Relaxed structures: P63/mmc BN(0001) on F-43m CdTe(111)B

13 cells of BN(0001) on 4 of CdTe(111)B, with [2-750] along [10-1]; the film is strained by +2.3% and +2.3% in the plane and +0.4% along its normal. The learned potential PET-MAD placed the film on the substrate, for up to three pairs of terminations. DFT then relaxed up to 6 Å on each side of the interface, with the rest of the substrate held and the rest of the film rigid, and the same atoms of each slab alone.

The interface (78 B, 24 Cd, 78 N and 24 Te atoms), relaxed in r2SCAN+rVV10:
204
Lattice="9.2304 0 0 4.6152 7.9938 0 0 0 53.76" pbc="T T F"
Te 2.317 1.34 7.209
Te 6.928 1.641 7.183
Cd 11.536 4.221 7.161
Te 4.873 5.19 7.179
Te 8.969 5.186 7.174
Cd 9.428 7.893 7.16
Cd 13.668 7.9 7.16
Cd 6.924 1.347 10.007
Cd 4.63 5.322 10.003
Cd 9.219 5.322 10.001
Cd 2.31 1.333 10.053
Te 4.615 2.665 10.975
Te 9.23 2.665 10.975
Te 6.923 6.662 10.975
Te 11.538 6.662 10.975
Cd 4.615 2.665 13.802
Cd 9.23 2.665 13.802
Cd 6.923 6.662 13.802
Cd 11.538 6.662 13.802
Te 0 0 14.744
Te 4.615 0 14.744
Te 2.308 3.997 14.744
Te 6.923 3.997 14.744
Cd 0 0 17.57
Cd 4.615 0 17.57
Cd 2.308 3.997 17.57
Cd 6.923 3.997 17.57
Te 2.308 1.332 18.512
Te 6.923 1.332 18.512
Te 4.615 5.329 18.512
Te 9.23 5.329 18.512
Cd 2.308 1.332 21.338
Cd 6.923 1.332 21.338
Cd 4.615 5.329 21.338
Cd 9.23 5.329 21.338
Te 4.611 2.667 22.228
Te 9.232 2.668 22.223
Te 11.537 6.66 22.234
Te 6.923 6.668 22.389
Cd 4.483 2.804 25.026
Cd 9.386 2.803 25.017
Cd 11.565 6.539 25.037
Cd 6.979 6.783 25.235
Te 6.93 4.014 26.032
Te 4.74 0.109 26.112
Te 9.173 0.091 26.083
Te 11.544 4.038 26.269
Cd 6.982 1.467 27.208
N 7.034 1.595 29.778
B 6.674 3.053 29.848
N 2.065 0.367 29.863
B 5.953 0.558 29.864
N 4.55 0.982 29.892
B 8.475 1.18 29.859
B 1.714 1.802 29.865
N 9.52 2.211 29.863
B 4.19 2.418 29.878
N 2.776 2.826 29.884
N 5.258 3.444 29.862
B 9.164 3.648 29.865
N 7.742 4.057 29.878
B 11.649 4.261 29.858
N 10.227 4.669 29.874
B 4.901 4.883 29.858
N 3.482 5.289 29.872
B 7.387 5.494 29.859
N 5.969 5.903 29.858
B 9.872 6.1 29.864
N 8.454 6.513 29.866
B 12.361 6.719 29.876
N 10.938 7.131 29.872
B 5.617 7.335 29.864
N 13.425 7.747 29.896
B 8.098 7.947 29.866
N 3.489 0.012 33.147
B 2.069 0.422 33.147
N 5.977 0.627 33.143
B 4.555 1.036 33.142
N 8.46 1.242 33.143
B 7.041 1.651 33.146
N 1.712 1.856 33.147
B 9.524 2.267 33.146
N 4.199 2.471 33.147
B 2.778 2.881 33.145
N 6.686 3.085 33.144
B 5.265 3.496 33.146
N 9.17 3.701 33.147
B 7.75 4.112 33.144
N 11.654 4.316 33.148
B 10.234 4.726 33.147
N 4.909 4.93 33.147
B 3.489 5.341 33.145
N 7.394 5.546 33.146
B 5.974 5.956 33.146
N 9.88 6.161 33.147
B 8.46 6.571 33.145
N 12.366 6.776 33.147
B 10.946 7.184 33.145
N 5.619 7.391 33.147
B 13.43 7.801 33.144
B 3.489 0.015 36.406
N 2.069 0.425 36.406
B 5.974 0.63 36.406
N 4.554 1.04 36.406
B 8.459 1.245 36.406
N 7.039 1.655 36.406
B 1.714 1.86 36.406
N 9.524 2.269 36.406
B 4.199 2.474 36.406
N 2.779 2.884 36.406
B 6.684 3.089 36.406
N 5.264 3.499 36.406
B 9.169 3.704 36.406
N 7.749 4.114 36.406
B 11.654 4.319 36.406
N 10.234 4.729 36.406
B 4.909 4.934 36.406
N 3.489 5.344 36.406
B 7.394 5.549 36.406
N 5.974 5.959 36.406
B 9.879 6.164 36.406
N 8.459 6.574 36.406
B 12.364 6.779 36.406
N 10.944 7.189 36.406
B 5.619 7.394 36.406
N 13.429 7.804 36.406
N 3.489 0.015 39.656
B 2.069 0.425 39.656
N 5.974 0.63 39.656
B 4.554 1.04 39.656
N 8.459 1.245 39.656
B 7.039 1.655 39.656
N 1.714 1.86 39.656
B 9.524 2.269 39.656
N 4.199 2.474 39.656
B 2.779 2.884 39.656
N 6.684 3.089 39.656
B 5.264 3.499 39.656
N 9.169 3.704 39.656
B 7.749 4.114 39.656
N 11.654 4.319 39.656
B 10.234 4.729 39.656
N 4.909 4.934 39.656
B 3.489 5.344 39.656
N 7.394 5.549 39.656
B 5.974 5.959 39.656
N 9.879 6.164 39.656
B 8.459 6.574 39.656
N 12.364 6.779 39.656
B 10.944 7.189 39.656
N 5.619 7.394 39.656
B 13.429 7.804 39.656
B 3.488 0.008 43.05
N 2.068 0.418 43.05
B 5.973 0.623 43.05
N 4.553 1.033 43.05
B 8.459 1.238 43.05
N 7.038 1.648 43.05
B 1.713 1.853 43.05
N 9.523 2.263 43.05
B 4.198 2.468 43.05
N 2.778 2.877 43.05
B 6.684 3.083 43.05
N 5.263 3.492 43.05
B 9.169 3.698 43.05
N 7.748 4.107 43.05
B 11.654 4.313 43.05
N 10.233 4.722 43.05
B 4.908 4.928 43.05
N 3.488 5.337 43.05
B 7.394 5.542 43.05
N 5.973 5.952 43.05
B 9.879 6.157 43.05
N 8.458 6.567 43.05
B 12.364 6.772 43.05
N 10.943 7.182 43.05
B 5.618 7.387 43.05
N 13.428 7.797 43.05
N 3.501 0.017 46.422
B 2.081 0.427 46.42
N 5.986 0.632 46.422
B 4.566 1.042 46.42
N 8.471 1.247 46.422
B 7.051 1.657 46.42
N 1.726 1.862 46.422
B 9.536 2.272 46.42
N 4.211 2.477 46.422
B 2.791 2.887 46.42
N 6.696 3.092 46.422
B 5.276 3.502 46.42
N 9.181 3.707 46.422
B 7.761 4.117 46.42
N 11.666 4.322 46.422
B 10.246 4.732 46.42
N 4.921 4.936 46.422
B 3.501 5.346 46.42
N 7.406 5.551 46.422
B 5.986 5.961 46.42
N 9.891 6.166 46.422
B 8.471 6.576 46.42
N 12.376 6.781 46.422
B 10.957 7.191 46.42
N 5.631 7.396 46.422
B 13.442 7.806 46.42

The strained slab of P63/mmc BN(0001) alone (78 B and 78 N atoms), relaxed in r2SCAN+rVV10:
156
Lattice="9.2304 0 0 4.6152 7.9938 0 0 0 30.24" pbc="T T F"
B 3.507 0.059 6.732
N 2.087 0.469 6.73
B 5.993 0.674 6.732
N 4.572 1.084 6.73
B 8.478 1.289 6.732
N 7.057 1.699 6.73
B 1.733 1.904 6.732
N 9.542 2.314 6.73
B 4.218 2.519 6.732
N 2.797 2.929 6.73
B 6.703 3.134 6.732
N 5.282 3.544 6.73
B 9.188 3.749 6.732
N 7.767 4.159 6.73
B 11.674 4.363 6.732
N 10.253 4.773 6.73
B 4.928 4.979 6.732
N 3.507 5.388 6.73
B 7.413 5.593 6.732
N 5.993 6.003 6.73
B 9.898 6.208 6.732
N 8.478 6.618 6.73
B 12.383 6.823 6.732
N 10.962 7.233 6.73
B 5.638 7.438 6.732
N 13.447 7.848 6.73
N 3.502 0.06 10.097
B 2.082 0.47 10.098
N 5.987 0.675 10.097
B 4.567 1.085 10.097
N 8.473 1.29 10.097
B 7.053 1.7 10.097
N 1.727 1.904 10.097
B 9.538 2.315 10.097
N 4.212 2.52 10.097
B 2.792 2.929 10.097
N 6.697 3.134 10.097
B 5.277 3.544 10.098
N 9.182 3.75 10.097
B 7.762 4.159 10.097
N 11.667 4.364 10.097
B 10.247 4.775 10.097
N 4.922 4.979 10.097
B 3.502 5.389 10.097
N 7.407 5.594 10.097
B 5.987 6.004 10.097
N 9.892 6.21 10.097
B 8.472 6.619 10.097
N 12.378 6.824 10.097
B 10.958 7.234 10.097
N 5.632 7.439 10.097
B 13.443 7.849 10.096
B 3.495 0.062 13.494
N 2.075 0.472 13.494
B 5.98 0.677 13.494
N 4.56 1.087 13.494
B 8.465 1.292 13.494
N 7.045 1.702 13.494
B 1.72 1.907 13.494
N 9.531 2.317 13.494
B 4.205 2.522 13.494
N 2.785 2.932 13.494
B 6.69 3.137 13.494
N 5.27 3.547 13.494
B 9.175 3.752 13.494
N 7.755 4.162 13.494
B 11.661 4.367 13.494
N 10.241 4.776 13.494
B 4.915 4.981 13.494
N 3.495 5.391 13.494
B 7.4 5.596 13.494
N 5.98 6.006 13.494
B 9.886 6.211 13.494
N 8.465 6.621 13.494
B 12.371 6.826 13.494
N 10.95 7.236 13.494
B 5.625 7.441 13.494
N 13.436 7.851 13.494
N 3.495 0.062 16.744
B 2.075 0.472 16.744
N 5.98 0.677 16.744
B 4.56 1.087 16.744
N 8.465 1.292 16.744
B 7.045 1.702 16.744
N 1.72 1.907 16.744
B 9.531 2.317 16.744
N 4.205 2.522 16.744
B 2.785 2.932 16.744
N 6.69 3.137 16.744
B 5.27 3.547 16.744
N 9.175 3.752 16.744
B 7.755 4.162 16.744
N 11.661 4.367 16.744
B 10.241 4.776 16.744
N 4.915 4.981 16.744
B 3.495 5.391 16.744
N 7.4 5.596 16.744
B 5.98 6.006 16.744
N 9.886 6.211 16.744
B 8.465 6.621 16.744
N 12.371 6.826 16.744
B 10.95 7.236 16.744
N 5.625 7.441 16.744
B 13.436 7.851 16.744
B 3.495 0.055 20.138
N 2.074 0.465 20.138
B 5.98 0.67 20.138
N 4.559 1.08 20.138
B 8.465 1.285 20.138
N 7.044 1.695 20.138
B 1.72 1.9 20.138
N 9.53 2.31 20.138
B 4.205 2.515 20.138
N 2.784 2.925 20.138
B 6.69 3.13 20.138
N 5.269 3.54 20.138
B 9.175 3.745 20.138
N 7.754 4.155 20.138
B 11.66 4.36 20.138
N 10.239 4.769 20.138
B 4.915 4.975 20.138
N 3.494 5.384 20.138
B 7.4 5.59 20.138
N 5.979 5.999 20.138
B 9.885 6.205 20.138
N 8.464 6.614 20.138
B 12.37 6.819 20.138
N 10.95 7.229 20.138
B 5.625 7.434 20.138
N 13.435 7.844 20.138
N 3.507 0.065 23.51
B 2.087 0.474 23.507
N 5.992 0.679 23.51
B 4.572 1.089 23.507
N 8.477 1.294 23.51
B 7.058 1.704 23.507
N 1.732 1.909 23.51
B 9.543 2.319 23.507
N 4.217 2.524 23.51
B 2.797 2.934 23.507
N 6.702 3.139 23.51
B 5.282 3.549 23.507
N 9.187 3.754 23.51
B 7.768 4.164 23.507
N 11.673 4.369 23.51
B 10.253 4.779 23.507
N 4.927 4.984 23.51
B 3.507 5.394 23.507
N 7.412 5.599 23.51
B 5.992 6.009 23.507
N 9.898 6.214 23.51
B 8.478 6.624 23.507
N 12.383 6.829 23.51
B 10.963 7.238 23.507
N 5.637 7.443 23.51
B 13.448 7.853 23.507

The interface (78 B, 24 Cd, 78 N and 24 Te atoms), relaxed in r2SCAN+rVV10:
204
Lattice="9.2304 0 0 4.6152 7.9938 0 0 0 56" pbc="T T F"
Te 2.314 3.997 6.848
Cd 2.31 1.56 8.536
Cd 4.422 5.212 8.543
Cd 9.438 5.22 8.545
Te 6.926 6.665 9.2
Cd 6.931 1.343 9.652
Te 4.593 2.676 9.862
Te 9.264 2.684 9.86
Te 11.545 6.642 9.859
Cd 4.615 2.665 12.632
Cd 9.23 2.665 12.632
Cd 6.923 6.662 12.632
Cd 11.538 6.662 12.632
Te 0 0 13.574
Te 4.615 0 13.574
Te 2.308 3.997 13.574
Te 6.923 3.997 13.574
Cd 0 0 16.4
Cd 4.615 0 16.4
Cd 2.308 3.997 16.4
Cd 6.923 3.997 16.4
Te 2.308 1.332 17.342
Te 6.923 1.332 17.342
Te 4.615 5.329 17.342
Te 9.23 5.329 17.342
Cd 2.308 1.332 20.168
Cd 6.923 1.332 20.168
Cd 4.615 5.329 20.168
Cd 9.23 5.329 20.168
Te 4.615 2.665 21.11
Te 9.23 2.665 21.11
Te 6.923 6.662 21.11
Te 11.538 6.662 21.11
Cd 4.623 2.663 23.936
Cd 9.213 2.668 23.936
Cd 6.922 6.63 23.934
Cd 11.537 6.654 23.93
Te 6.914 3.982 24.841
Te 0.013 -0.001 24.884
Te 2.301 3.971 24.894
Te 9.209 7.99 24.888
Cd 9.742 7.662 27.638
Cd 13.312 7.669 27.628
Cd 6.904 3.967 27.656
Cd 11.523 4.587 27.651
Te 6.911 1.384 28.851
Te 4.676 5.272 28.855
Te 9.135 5.262 28.854
N 8.931 0.377 32.419
B 3.607 0.582 32.416
N 2.186 0.992 32.404
B 6.092 1.197 32.431
N 4.672 1.607 32.417
B 8.576 1.812 32.428
N 7.157 2.223 32.447
B 1.831 2.428 32.413
N 9.641 2.837 32.417
B 4.317 3.042 32.423
N 2.896 3.452 32.414
B 6.802 3.656 32.441
N 5.382 4.066 32.434
B 9.287 4.273 32.431
N 7.866 4.681 32.435
B 11.772 4.888 32.435
N 10.352 5.297 32.444
B 5.025 5.502 32.43
N 3.606 5.912 32.443
B 7.511 6.116 32.427
N 6.091 6.526 32.422
B 9.997 6.731 32.434
N 8.576 7.141 32.422
B 12.481 7.346 32.433
N 11.061 7.756 32.434
B 5.736 7.96 32.416
B 8.93 0.369 35.71
N 3.605 0.574 35.708
B 2.185 0.984 35.709
N 6.09 1.189 35.71
B 4.671 1.599 35.709
N 8.575 1.804 35.71
B 7.155 2.214 35.71
N 1.83 2.419 35.708
B 9.64 2.829 35.71
N 4.315 3.034 35.709
B 2.895 3.444 35.709
N 6.801 3.649 35.711
B 5.38 4.059 35.71
N 9.286 4.263 35.71
B 7.866 4.673 35.71
N 11.771 4.878 35.71
B 10.351 5.288 35.71
N 5.025 5.494 35.71
B 3.605 5.903 35.71
N 7.51 6.108 35.709
B 6.09 6.518 35.71
N 9.995 6.723 35.71
B 8.575 7.133 35.709
N 12.481 7.338 35.71
B 11.06 7.748 35.71
N 5.735 7.953 35.708
N 8.93 0.369 38.97
B 3.605 0.574 38.97
N 2.184 0.984 38.97
B 6.09 1.189 38.97
N 4.67 1.599 38.97
B 8.575 1.804 38.97
N 7.155 2.214 38.97
B 1.829 2.419 38.97
N 9.64 2.829 38.97
B 4.315 3.034 38.97
N 2.895 3.444 38.97
B 6.8 3.649 38.97
N 5.38 4.059 38.97
B 9.285 4.264 38.97
N 7.865 4.673 38.97
B 11.77 4.878 38.97
N 10.35 5.288 38.97
B 5.025 5.493 38.97
N 3.605 5.903 38.97
B 7.51 6.108 38.97
N 6.09 6.518 38.97
B 9.995 6.723 38.97
N 8.575 7.133 38.97
B 12.48 7.338 38.97
N 11.06 7.748 38.97
B 5.735 7.953 38.97
B 8.93 0.369 42.22
N 3.605 0.574 42.22
B 2.184 0.984 42.22
N 6.09 1.189 42.22
B 4.67 1.599 42.22
N 8.575 1.804 42.22
B 7.155 2.214 42.22
N 1.829 2.419 42.22
B 9.64 2.829 42.22
N 4.315 3.034 42.22
B 2.895 3.444 42.22
N 6.8 3.649 42.22
B 5.38 4.059 42.22
N 9.285 4.264 42.22
B 7.865 4.673 42.22
N 11.77 4.878 42.22
B 10.35 5.288 42.22
N 5.025 5.493 42.22
B 3.605 5.903 42.22
N 7.51 6.108 42.22
B 6.09 6.518 42.22
N 9.995 6.723 42.22
B 8.575 7.133 42.22
N 12.48 7.338 42.22
B 11.06 7.748 42.22
N 5.735 7.953 42.22
N 8.929 0.362 45.614
B 3.604 0.568 45.614
N 2.183 0.977 45.614
B 6.089 1.182 45.614
N 4.669 1.592 45.614
B 8.574 1.797 45.614
N 7.154 2.207 45.614
B 1.829 2.412 45.614
N 9.639 2.822 45.614
B 4.314 3.027 45.614
N 2.894 3.437 45.614
B 6.799 3.642 45.614
N 5.379 4.052 45.614
B 9.284 4.257 45.614
N 7.864 4.667 45.614
B 11.769 4.872 45.614
N 10.349 5.281 45.614
B 5.024 5.487 45.614
N 3.604 5.896 45.614
B 7.509 6.102 45.614
N 6.089 6.511 45.614
B 9.994 6.717 45.614
N 8.574 7.126 45.614
B 12.479 7.331 45.614
N 11.059 7.741 45.614
B 5.734 7.946 45.614
B 8.942 0.372 48.983
N 3.617 0.577 48.986
B 2.197 0.986 48.983
N 6.102 1.191 48.986
B 4.682 1.601 48.983
N 8.587 1.806 48.986
B 7.167 2.216 48.983
N 1.842 2.421 48.986
B 9.652 2.831 48.983
N 4.327 3.036 48.986
B 2.907 3.446 48.983
N 6.812 3.651 48.986
B 5.392 4.061 48.983
N 9.297 4.266 48.986
B 7.877 4.676 48.983
N 11.782 4.881 48.986
B 10.362 5.291 48.983
N 5.037 5.496 48.986
B 3.617 5.906 48.983
N 7.522 6.111 48.986
B 6.102 6.521 48.983
N 10.007 6.726 48.986
B 8.587 7.136 48.983
N 12.492 7.34 48.986
B 11.072 7.75 48.983
N 5.747 7.955 48.986
